Relaxed point defects in BeSi3LiAlAs6 (P21)

Each is one defect in a periodic cell, named by the atoms that it adds and removes. Nearby atoms may have rearranged, and its site needn't be the most stable one. Unless it was free, the lattice is the bulk crystal's, which may come from another functional.

Si in place of one Be atom (Al8As48Be7Li8Si25, charge +2), relaxed in r2SCAN:
96
Lattice="-11.0519 0 0.0022 -5.526 10.7958 0.0011 0.0033 0 -16.6544" pbc="T T T"
As -11.05 6.742 -16.554
As -5.46 6.685 -16.614
Si -9.664 0.018 -15.412
Si -6.943 2.698 -15.371
Si -1.415 2.716 -15.375
Si -4.185 0.014 -15.332
Be -9.681 5.404 -15.35
Be -4.111 5.395 -15.273
Be -12.407 8.094 -15.303
Si -6.876 8.098 -15.298
As -8.283 1.305 -14.006
As -2.751 1.32 -14.015
As -11.037 4.107 -14.033
As -5.507 4.088 -14.033
As -13.821 6.747 -14.041
As -8.349 6.701 -13.981
As -11.045 9.41 -14.034
As -5.477 9.477 -13.955
Si -12.446 5.416 -12.648
Si -6.88 5.384 -12.616
Si -4.134 8.044 -12.588
Si -9.723 8.147 -12.588
Li -12.401 10.759 -12.57
Li -1.403 -0.001 -12.536
Al -9.65 2.701 -12.528
Al -4.112 2.697 -12.512
As -11.058 6.715 -11.294
As -5.537 6.715 -11.268
As -8.187 4.104 -11.16
As -2.645 4.108 -11.164
As -13.883 9.442 -11.195
As -8.36 9.445 -11.172
As -11.078 1.334 -11.078
As -5.56 1.329 -11.081
Li -9.682 5.424 -9.763
Li -4.147 5.403 -9.758
Si -15.2 10.78 -9.762
Si -9.678 10.79 -9.752
Si -12.416 2.719 -9.72
Si -6.891 2.714 -9.72
Al -12.443 8.065 -9.733
Al -6.93 8.066 -9.717
As -8.265 1.306 -8.427
As -2.737 1.311 -8.423
As -11.095 4.083 -8.32
As -5.573 4.077 -8.317
As -11.005 9.481 -8.325
As -5.473 9.481 -8.329
As -13.839 6.701 -8.224
As -8.32 6.7 -8.215
Li -6.891 0.027 -6.879
Li -1.368 0.021 -6.882
Al -9.657 2.67 -6.899
Al -4.128 2.67 -6.893
Si -12.432 5.379 -6.88
Si -6.907 5.377 -6.881
Si -15.2 8.116 -6.92
Si -9.684 8.116 -6.915
As -11.019 6.725 -5.57
As -5.487 6.725 -5.58
As -8.212 4.039 -5.455
As -2.687 4.044 -5.452
As -13.919 9.509 -5.491
As -8.399 9.508 -5.491
As -11.046 1.322 -5.362
As -5.515 1.32 -5.356
Li -9.707 5.347 -4.086
Li -4.178 5.36 -4.085
Al -12.456 8.101 -4.133
Al -6.921 8.103 -4.149
Si -9.645 0.036 -4.016
Si -4.125 0.024 -4.006
Si -12.401 2.7 -4.021
Si -6.88 2.693 -4.025
As -13.819 6.702 -2.655
As -8.289 6.707 -2.672
As -8.272 1.357 -2.617
As -2.753 1.36 -2.619
As -11.066 4.01 -2.619
As -5.533 4.005 -2.626
As -11.063 9.507 -2.62
As -5.532 9.509 -2.643
Be -6.92 0.028 -1.35
Be -1.353 0.049 -1.384
Be -9.693 2.697 -1.366
Be -4.168 2.697 -1.35
Si -6.939 5.34 -1.328
Si -12.426 5.371 -1.294
Si -15.125 8.142 -1.33
Si -9.66 8.058 -1.324
As -5.542 1.348 -0.119
As -11.071 1.362 -0.123
As -8.222 9.522 -0.065
As -8.408 4.061 0.003
As -2.878 4.073 -0.003
As -13.698 9.469 0

Si in place of one Be atom (Al8As48Be7Li8Si25, charge +1, atomic moments summing to 0.3 μB), relaxed in r2SCAN:
96
Lattice="-11.0519 0 0.0022 -5.526 10.7958 0.0011 0.0033 0 -16.6544" pbc="T T T"
As -2.873 4.061 -16.651
As -5.383 6.604 -16.606
As -11.057 6.755 -16.547
Si -9.663 0.001 -15.414
Si -4.226 0.048 -15.354
Si -6.972 2.73 -15.39
Si -1.401 2.701 -15.387
Si -6.848 8.071 -15.366
Be -9.692 5.427 -15.348
Be -4.075 5.354 -15.256
Be -12.406 8.096 -15.299
As -8.28 1.306 -14.018
As -2.755 1.314 -14.029
As -11.034 4.104 -14.038
As -5.513 4.078 -14.032
As -13.816 6.744 -14.035
As -8.336 6.711 -13.99
As -11.053 9.425 -14.034
As -5.487 9.459 -13.967
Si -12.436 5.416 -12.652
Si -6.879 5.392 -12.631
Si -4.142 8.049 -12.6
Si -9.715 8.153 -12.613
Li -12.405 10.769 -12.571
Li -6.929 10.79 -12.551
Al -9.65 2.696 -12.546
Al -4.111 2.69 -12.533
As -11.045 6.72 -11.302
As -5.534 6.714 -11.272
As -8.184 4.101 -11.174
As -2.649 4.106 -11.174
As -13.88 9.439 -11.2
As -8.361 9.447 -11.177
As -11.079 1.33 -11.087
As -5.553 1.329 -11.082
Li -9.676 5.42 -9.77
Li -4.143 5.404 -9.76
Si -15.199 10.777 -9.771
Si -9.674 10.79 -9.754
Si -12.415 2.721 -9.732
Si -6.889 2.716 -9.73
Al -12.436 8.065 -9.745
Al -6.926 8.066 -9.73
As -8.265 1.307 -8.432
As -2.733 1.314 -8.424
As -11.096 4.082 -8.322
As -5.575 4.078 -8.318
As -11.002 9.48 -8.325
As -5.473 9.48 -8.333
As -13.834 6.707 -8.223
As -8.316 6.703 -8.22
Li -6.899 0.021 -6.879
Li -1.369 0.018 -6.88
Al -9.659 2.668 -6.899
Al -4.129 2.672 -6.894
Si -12.431 5.379 -6.879
Si -6.911 5.376 -6.879
Si -15.203 8.117 -6.916
Si -9.681 8.115 -6.911
As -11.016 6.723 -5.567
As -5.495 6.727 -5.575
As -8.219 4.038 -5.453
As -2.689 4.045 -5.453
As -13.926 9.507 -5.48
As -8.397 9.504 -5.481
As -11.047 1.321 -5.359
As -5.516 1.317 -5.362
Li -9.696 5.358 -4.065
Li -4.181 5.36 -4.082
Al -12.448 8.106 -4.126
Al -6.922 8.104 -4.124
Si -9.656 0.034 -4
Si -4.127 0.029 -4.001
Si -12.403 2.7 -4.014
Si -6.88 2.69 -4.023
As -13.807 6.697 -2.663
As -8.274 1.356 -2.609
As -2.755 1.362 -2.61
As -11.065 4.008 -2.612
As -5.535 4.001 -2.624
As -8.287 6.72 -2.636
As -11.064 9.518 -2.614
As -5.535 9.51 -2.616
Be -1.369 0.047 -1.369
Be -9.701 2.695 -1.359
Be -6.919 0.033 -1.339
Be -4.18 2.697 -1.344
Si -6.924 5.34 -1.312
Si -12.427 5.371 -1.284
Si -15.116 8.111 -1.32
Si -9.659 8.09 -1.295
As -11.06 1.342 -0.117
As -5.573 1.38 -0.104
As -8.444 4.096 -0.001
As -13.691 9.454 0.004
As -8.257 9.563 -0.025

Be in place of one Li atom (Al16As96Be17Li15Si48, charge +1), relaxed in r2SCAN:
192
Lattice="11.0519 -10.7958 -0.0022 11.0519 10.7958 -0.0022 -0.0033 0 16.6544" pbc="T T T"
As 8.188 -6.72 0.004
As 13.707 -6.736 0.027
As 8.359 -1.32 0.034
As 8.187 4.081 -0.003
As 5.54 -4.037 0.121
As 11.06 -4.047 0.113
As 16.597 -4.043 0.103
As 11.065 6.743 0.103
Si 9.636 -8.091 1.287
Be 6.915 -5.375 1.342
Be 12.443 -5.366 1.347
Be 15.226 -2.69 1.343
Si 1.39 -0.036 1.31
Si 6.863 0.017 1.317
Si 12.417 -0.017 1.278
Si 17.946 -0.015 1.276
Si 4.133 2.705 1.306
Si 9.637 2.708 1.273
Si 15.156 2.7 1.274
Be 6.931 5.437 1.334
Be 12.441 5.415 1.331
Be 9.698 8.097 1.34
Be 4.158 -2.686 1.364
Be 9.69 -2.693 1.357
As 11.056 -6.681 2.617
As 8.254 -4.031 2.609
As 13.799 -4.031 2.607
As 11.064 -1.381 2.618
As 16.593 -1.377 2.616
As 8.3 1.322 2.647
As 13.818 1.308 2.635
As 19.344 1.312 2.638
As 5.546 4.129 2.62
As 11.061 4.105 2.615
As 16.586 4.1 2.612
As 13.807 6.739 2.597
As 8.281 6.762 2.61
As 11.066 9.409 2.623
As 5.46 -1.325 2.709
As 2.824 1.275 2.721
Si 9.644 -5.361 4.007
Si 15.182 -5.351 3.993
Si 6.862 -2.705 4.048
Si 12.405 -2.692 4.014
Si 17.935 -2.691 4.009
Si 9.668 5.438 3.992
Si 15.176 5.409 3.995
Si 12.431 8.098 3.985
Al 12.45 -8.073 4.131
Be 4.153 -0.025 4.061
Li 9.695 -0.039 4.075
Li 15.222 -0.034 4.073
Li 20.746 -0.034 4.071
Al 6.936 2.718 4.095
Al 12.455 2.697 4.11
Al 17.98 2.7 4.113
As 5.513 -4.102 5.368
As 11.042 -4.071 5.355
As 16.574 -4.066 5.353
As 2.778 -1.302 5.378
As 11.071 6.733 5.358
As 8.396 -6.691 5.486
As 13.919 -6.665 5.479
As 8.22 -1.372 5.453
As 13.738 -1.352 5.454
As 19.267 -1.353 5.453
As 5.433 1.273 5.466
As 8.401 4.118 5.483
As 13.921 4.098 5.485
As 11.017 -9.454 5.56
As 11.018 1.328 5.567
As 16.549 1.327 5.569
Si 1.42 0.018 6.839
Si 6.871 -0.048 6.837
Si 9.677 -8.075 6.926
Li 6.902 -5.389 6.893
Li 12.41 -5.37 6.886
Al 4.152 -2.731 6.895
Al 9.666 -2.734 6.912
Al 15.182 -2.722 6.896
Si 12.43 -0.016 6.883
Si 17.961 -0.015 6.884
Si 4.135 2.709 6.882
Si 9.672 2.714 6.908
Si 15.209 2.712 6.919
Li 6.901 5.433 6.877
Li 12.414 5.4 6.883
Al 9.666 8.074 6.886
As 2.792 1.319 8.218
As 8.252 1.31 8.166
As 13.838 1.306 8.225
As 19.367 1.307 8.229
As 11 -6.714 8.335
As 5.572 -1.32 8.321
As 11.099 -1.311 8.327
As 16.626 -1.315 8.321
As 5.48 4.062 8.295
As 10.991 4.064 8.333
As 16.532 4.07 8.332
As 11.159 9.48 8.257
As 8.268 -4.092 8.431
As 13.786 -4.082 8.421
As 8.275 6.718 8.42
As 13.789 6.71 8.407
Si 15.194 -5.425 9.741
Si 6.902 -2.68 9.737
Si 12.42 -2.675 9.74
Si 17.952 -2.676 9.729
Li 9.647 0.045 9.74
Li 20.765 -0.004 9.738
Al 6.906 2.663 9.745
Si 12.432 8.123 9.72
Al 12.439 -8.125 9.757
Si 9.67 -5.414 9.781
Li 4.156 0.025 9.77
Li 15.207 0.02 9.783
Al 12.444 2.661 9.757
Al 17.976 2.666 9.763
Si 9.668 5.382 9.766
Si 15.197 5.38 9.756
As 5.552 -4.065 11.072
As 11.083 -4.065 11.088
As 16.607 -4.079 11.058
As 11.084 6.74 11.066
As 8.363 -6.753 11.206
As 13.893 -6.756 11.185
As 2.657 -1.288 11.165
As 8.184 -1.287 11.166
As 13.706 -1.301 11.182
As 19.237 -1.283 11.159
As 8.355 4.035 11.185
As 13.886 4.046 11.189
As 11.056 -9.48 11.291
As 5.532 1.319 11.299
As 11.051 1.311 11.29
As 16.588 1.327 11.305
Al 4.121 -2.694 12.535
Al 9.648 -2.69 12.541
Al 15.176 -2.716 12.538
Al 9.649 8.108 12.531
Si 9.699 -8.099 12.64
Li 6.878 -5.424 12.578
Li 12.412 -5.438 12.576
Si 4.173 2.704 12.636
Si 9.693 2.695 12.63
Si 15.222 2.71 12.638
Li 6.878 5.362 12.57
Li 12.405 5.373 12.567
Si 1.396 0.026 12.652
Si 6.926 0.026 12.654
Si 12.439 0.022 12.657
Si 17.983 0.029 12.656
As 11.046 -6.787 14.036
As 8.282 -4.078 14.017
As 13.811 -4.1 14.025
As 5.513 -1.287 14.032
As 11.032 -1.291 14.049
As 16.569 -1.296 14.024
As 2.777 1.359 14.034
As 8.299 1.36 14.042
As 13.824 1.36 14.031
As 19.362 1.36 14.047
As 5.515 4.015 14.035
As 11.038 4.015 14.017
As 16.566 4.024 14.037
As 8.286 6.712 14
As 13.811 6.713 14.01
As 11.045 9.506 14.035
Be 12.416 -8.098 15.309
Be 4.127 0.028 15.307
Be 9.636 0.027 15.329
Be 15.18 0.025 15.298
Be 20.724 0.026 15.32
Be 6.884 2.707 15.304
Be 12.403 2.702 15.292
Be 17.933 2.704 15.304
Si 9.687 -5.413 15.364
Si 15.215 -5.425 15.38
Si 6.935 -2.689 15.374
Si 12.467 -2.696 15.373
Si 18.001 -2.69 15.359
Si 9.687 5.384 15.352
Si 15.208 5.39 15.372
Si 12.467 8.1 15.366
As 11.036 1.35 16.538
As 16.562 1.346 16.534
As 5.505 1.355 16.545
As 11.067 -9.446 16.57
As 13.921 -1.323 16.644
As 19.451 -1.325 16.647
As 13.703 4.073 16.649
As 2.875 -1.327 16.651

Al in place of one Si atom (Al17As96Be16Li16Si47, charge -1), relaxed in r2SCAN:
192
Lattice="11.0519 -10.7958 -0.0022 11.0519 10.7958 -0.0022 -0.0033 0 16.6544" pbc="T T T"
As 13.711 -6.726 -0.001
As 2.866 -1.326 0.001
As 19.445 -1.327 -0.001
As 8.186 4.075 -0.002
As 13.715 4.071 0.005
As 5.541 -4.057 0.109
As 11.062 -4.052 0.107
As 16.594 -4.051 0.108
As 11.066 6.744 0.112
Si 9.625 -8.092 1.274
Be 6.921 -5.376 1.344
Be 12.445 -5.374 1.336
Be 4.171 -2.703 1.345
Be 9.696 -2.697 1.347
Be 15.222 -2.687 1.333
Si 1.367 -0.011 1.294
Si 6.892 -0.017 1.284
Si 12.415 -0.018 1.284
Si 17.941 -0.014 1.286
Si 4.107 2.698 1.29
Si 9.635 2.699 1.271
Si 15.157 2.701 1.29
Be 6.918 5.415 1.345
Be 12.45 5.423 1.344
Be 9.696 8.097 1.353
As 11.047 -6.693 2.6
As 8.276 -4.045 2.609
As 13.804 -4.023 2.579
As 5.542 -1.396 2.61
As 11.063 -1.383 2.621
As 16.589 -1.385 2.616
As 8.301 1.316 2.627
As 13.814 1.309 2.645
As 19.342 1.314 2.639
As 5.531 4.105 2.616
As 11.06 4.104 2.611
As 16.584 4.109 2.62
As 8.274 6.75 2.611
As 13.797 6.759 2.615
As 11.065 9.411 2.621
As 2.763 1.311 2.652
Si 9.655 -5.374 3.994
Si 15.145 -5.372 3.974
Si 6.888 -2.698 4.014
Si 12.41 -2.708 4.005
Si 17.92 -2.713 4.013
Si 9.648 5.414 3.998
Si 15.181 5.435 4
Si 12.405 8.104 4.027
Al 12.451 -8.069 4.111
Li 4.185 -0.046 4.075
Li 9.694 -0.032 4.074
Li 15.219 -0.041 4.077
Li 20.744 -0.037 4.076
Al 6.925 2.678 4.112
Al 12.45 2.704 4.115
Al 17.983 2.706 4.116
As 11.052 -4.086 5.349
As 16.557 -4.097 5.34
As 13.899 -6.664 5.424
As 5.516 -4.065 5.36
As 19.262 -1.371 5.449
As 11.038 6.713 5.351
As 8.396 -6.685 5.486
As 8.239 -1.38 5.458
As 13.744 -1.372 5.456
As 2.672 -1.339 5.469
As 5.536 1.303 5.534
As 8.39 4.102 5.481
As 13.925 4.108 5.481
As 11.02 -9.467 5.568
As 11.022 1.331 5.573
As 16.548 1.328 5.569
Si 6.923 -0.007 6.841
Si 9.687 -8.077 6.913
Li 6.892 -5.372 6.882
Li 12.431 -5.385 6.867
Al 15.184 -2.759 6.895
Al 4.131 -2.704 6.897
Al 9.668 -2.747 6.889
Si 1.364 -0.01 6.922
Si 12.432 -0.028 6.878
Si 17.959 -0.027 6.879
Al 4.155 2.724 6.922
Si 9.674 2.719 6.921
Si 15.206 2.717 6.916
Li 6.883 5.408 6.897
Li 12.422 5.423 6.88
Al 9.646 8.048 6.903
As 8.314 1.307 8.224
As 13.836 1.305 8.221
As 19.361 1.309 8.216
As 11.008 -6.723 8.336
As 5.589 -1.298 8.304
As 11.106 -1.334 8.322
As 16.623 -1.332 8.315
As 2.74 1.28 8.26
As 11.002 4.083 8.331
As 16.526 4.079 8.333
As 11.072 9.454 8.314
As 8.271 -4.093 8.431
As 13.809 -4.111 8.442
As 5.506 4.101 8.395
As 8.259 6.7 8.432
As 13.793 6.72 8.422
Si 6.895 -2.668 9.718
Si 12.436 -2.693 9.73
Si 17.944 -2.686 9.739
Al 12.442 2.669 9.749
Al 17.975 2.666 9.75
Si 12.413 8.122 9.732
Al 12.45 -8.157 9.755
Si 9.673 -5.424 9.769
Si 15.233 -5.422 9.797
Li 4.141 0.011 9.771
Li 9.685 0.017 9.766
Li 15.209 0.014 9.767
Li 20.733 0.023 9.768
Al 6.923 2.688 9.757
Si 9.667 5.379 9.776
Si 15.194 5.391 9.765
As 5.559 -4.058 11.075
As 11.081 -4.069 11.078
As 16.603 -4.041 11.114
As 11.082 6.727 11.082
As 8.36 -6.759 11.201
As 13.885 -6.758 11.203
As 2.651 -1.301 11.181
As 8.178 -1.29 11.167
As 13.704 -1.29 11.171
As 19.233 -1.289 11.165
As 8.376 4.032 11.212
As 13.889 4.042 11.19
As 11.049 -9.474 11.31
As 5.533 1.319 11.292
As 11.059 1.321 11.296
As 16.587 1.317 11.291
Al 4.12 -2.699 12.542
Al 9.647 -2.695 12.53
Al 9.65 8.102 12.537
Si 9.69 -8.102 12.645
Li 6.874 -5.432 12.574
Li 12.404 -5.435 12.576
Al 15.173 -2.68 12.551
Si 4.165 2.694 12.633
Si 9.704 2.699 12.645
Si 15.221 2.697 12.626
Li 6.882 5.359 12.579
Li 12.407 5.36 12.575
Si 1.395 0.025 12.659
Si 6.92 0.032 12.651
Si 12.448 0.029 12.652
Si 17.977 0.024 12.653
As 11.034 -6.782 14.033
As 8.283 -4.087 14.005
As 13.809 -4.086 14.009
As 5.518 -1.291 14.035
As 11.042 -1.293 14.032
As 16.569 -1.281 14.044
As 2.776 1.352 14.044
As 8.305 1.355 14.042
As 13.831 1.36 14.035
As 19.346 1.356 14.045
As 5.51 4.009 14.031
As 11.048 4.012 14.038
As 16.559 4.009 14.026
As 8.286 6.709 14.009
As 13.81 6.703 14.012
As 11.04 9.503 14.041
Be 12.404 -8.097 15.303
Be 4.128 0.021 15.314
Be 9.657 0.023 15.31
Be 15.18 0.033 15.311
Be 20.702 0.022 15.312
Be 6.878 2.699 15.305
Be 12.412 2.7 15.306
Be 17.924 2.7 15.302
Si 9.681 -5.414 15.364
Si 15.212 -5.416 15.364
Si 6.941 -2.698 15.368
Si 12.467 -2.697 15.368
Si 17.994 -2.698 15.368
Si 9.688 5.382 15.365
Si 15.212 5.379 15.365
Si 12.469 8.098 15.371
As 11.033 -9.451 16.541
As 5.508 1.345 16.543
As 11.044 1.347 16.537
As 16.557 1.351 16.546
As 8.392 -1.327 16.647
As 13.916 -1.316 16.641
As 8.172 -6.723 16.65

Li in place of one Be atom (Al16As96Be15Li17Si48, charge -1), relaxed in r2SCAN:
192
Lattice="11.0519 -10.7958 -0.0022 11.0519 10.7958 -0.0022 -0.0033 0 16.6544" pbc="T T T"
As 8.183 -6.717 -0.003
As 13.72 -6.7 -0.002
As 2.872 -1.318 0.005
As 8.392 -1.319 0
As 13.708 4.069 0.004
As 5.537 -4.051 0.11
As 16.666 -4.082 0.063
As 11.063 -4.036 0.101
As 11.069 6.746 0.106
Si 9.645 -8.071 1.284
Be 6.917 -5.376 1.343
Si 1.367 -0.002 1.291
Si 6.886 -0.01 1.29
Si 12.375 -0.011 1.26
Si 17.989 -0.007 1.303
Si 4.107 2.721 1.286
Si 9.621 2.716 1.278
Si 15.157 2.692 1.282
Be 6.939 5.423 1.334
Be 12.445 5.421 1.342
Be 9.701 8.1 1.348
Be 12.42 -5.383 1.351
Be 4.171 -2.696 1.352
Be 9.693 -2.697 1.352
Li 15.186 -2.661 1.401
As 11.058 -6.684 2.628
As 8.268 -4.044 2.615
As 5.533 -1.379 2.627
As 11.055 -1.393 2.63
As 2.767 1.328 2.648
As 8.281 1.326 2.644
As 13.798 1.298 2.622
As 19.378 1.337 2.629
As 5.522 4.133 2.624
As 11.061 4.105 2.619
As 16.586 4.097 2.616
As 8.283 6.763 2.621
As 13.801 6.753 2.612
As 11.069 9.416 2.622
As 13.696 -4.121 2.701
As 16.707 -1.287 2.711
Si 9.634 -5.379 4.009
Si 15.153 -5.366 4.023
Si 6.878 -2.698 4.015
Si 12.362 -2.738 4.048
Si 17.979 -2.66 4.039
Si 9.657 5.428 3.998
Si 15.181 5.417 3.996
Si 12.407 8.097 4.016
Al 12.461 -8.08 4.127
Li 4.169 -0.023 4.079
Li 9.686 -0.033 4.07
Li 15.19 -0.043 4.076
Li 20.75 -0.03 4.08
Al 6.915 2.723 4.111
Al 12.457 2.695 4.107
Al 17.978 2.682 4.106
As 16.577 -4.056 5.346
As 5.518 -4.08 5.354
As 10.989 -4.085 5.398
As 11.053 6.714 5.36
As 8.379 -6.704 5.487
As 13.935 -6.703 5.517
As 2.689 -1.353 5.455
As 8.207 -1.352 5.461
As 13.717 -1.375 5.458
As 19.316 -1.362 5.505
As 8.395 4.115 5.486
As 13.928 4.096 5.482
As 11.025 -9.46 5.577
As 5.493 1.342 5.577
As 11.018 1.329 5.568
As 16.541 1.31 5.565
Si 9.676 -8.076 6.919
Li 6.889 -5.381 6.884
Li 12.414 -5.38 6.884
Al 4.133 -2.729 6.888
Al 9.625 -2.726 6.92
Al 15.186 -2.728 6.891
Si 1.385 -0.013 6.886
Si 6.903 -0.007 6.879
Si 12.427 -0.021 6.881
Si 17.966 -0.023 6.886
Si 4.154 2.708 6.944
Si 9.678 2.721 6.911
Si 15.215 2.709 6.917
Li 6.885 5.428 6.878
Li 12.427 5.409 6.88
Al 9.685 8.055 6.931
As 2.782 1.299 8.247
As 8.312 1.313 8.222
As 13.834 1.307 8.224
As 19.36 1.315 8.226
As 10.994 -6.717 8.338
As 5.571 -1.318 8.311
As 11.093 -1.317 8.326
As 16.627 -1.32 8.322
As 5.479 4.08 8.342
As 10.998 4.079 8.33
As 16.525 4.076 8.336
As 11.117 9.482 8.335
As 8.246 -4.092 8.443
As 13.793 -4.088 8.425
As 8.267 6.702 8.436
As 13.796 6.712 8.417
Si 6.875 -2.679 9.737
Si 12.42 -2.68 9.731
Si 17.946 -2.68 9.738
Al 12.443 2.67 9.749
Si 12.438 8.12 9.735
Al 12.439 -8.126 9.759
Si 9.664 -5.415 9.778
Si 15.194 -5.411 9.774
Li 4.155 0.004 9.775
Li 9.676 0.025 9.773
Li 15.204 0.018 9.771
Li 20.731 0.024 9.769
Al 6.924 2.67 9.757
Al 17.97 2.669 9.759
Si 9.671 5.38 9.775
Si 15.194 5.387 9.764
As 5.545 -4.064 11.09
As 11.078 -4.065 11.081
As 16.603 -4.063 11.086
As 11.092 6.734 11.073
As 8.36 -6.756 11.205
As 13.883 -6.753 11.196
As 2.657 -1.291 11.183
As 8.162 -1.287 11.156
As 13.699 -1.291 11.168
As 19.23 -1.286 11.166
As 8.364 4.042 11.2
As 13.887 4.048 11.185
As 11.055 -9.474 11.3
As 5.53 1.316 11.283
As 11.055 1.328 11.289
As 16.582 1.322 11.294
Al 9.628 -2.689 12.519
Al 15.169 -2.687 12.545
Al 9.668 8.113 12.524
Si 9.695 -8.096 12.645
Li 6.875 -5.431 12.582
Li 12.414 -5.419 12.584
Al 4.12 -2.693 12.553
Si 12.439 0.031 12.648
Si 4.17 2.695 12.627
Si 9.697 2.7 12.637
Si 15.214 2.705 12.626
Li 6.884 5.368 12.581
Li 12.408 5.366 12.574
Si 1.4 0.036 12.661
Si 6.913 0.028 12.651
Si 17.969 0.025 12.657
As 11.039 -6.775 14.03
As 8.281 -4.081 14.009
As 13.812 -4.071 14.021
As 5.514 -1.287 14.044
As 11.007 -1.284 14.003
As 16.573 -1.295 14.041
As 2.779 1.365 14.041
As 8.293 1.361 14.032
As 13.824 1.37 14.027
As 19.352 1.357 14.041
As 5.504 4.009 14.016
As 11.042 4.014 14.026
As 16.559 4.012 14.029
As 8.32 6.715 13.983
As 13.81 6.709 14.015
As 11.05 9.51 14.035
Be 12.415 -8.079 15.308
Be 4.127 0.033 15.316
Be 9.642 0.031 15.303
Be 15.171 0.045 15.295
Be 20.713 0.028 15.31
Be 6.872 2.708 15.297
Be 12.398 2.699 15.304
Be 17.924 2.696 15.31
Si 9.685 -5.406 15.367
Si 15.242 -5.397 15.363
Si 6.943 -2.692 15.374
Si 12.446 -2.657 15.35
Si 18.019 -2.719 15.353
Si 9.69 5.383 15.359
Si 15.208 5.376 15.369
Si 12.473 8.104 15.374
As 11.042 -9.435 16.542
As 5.508 1.356 16.547
As 11.006 1.364 16.545
As 19.46 -1.331 16.64
As 13.832 -1.242 16.577
As 16.57 1.336 16.556
As 8.177 4.079 16.651
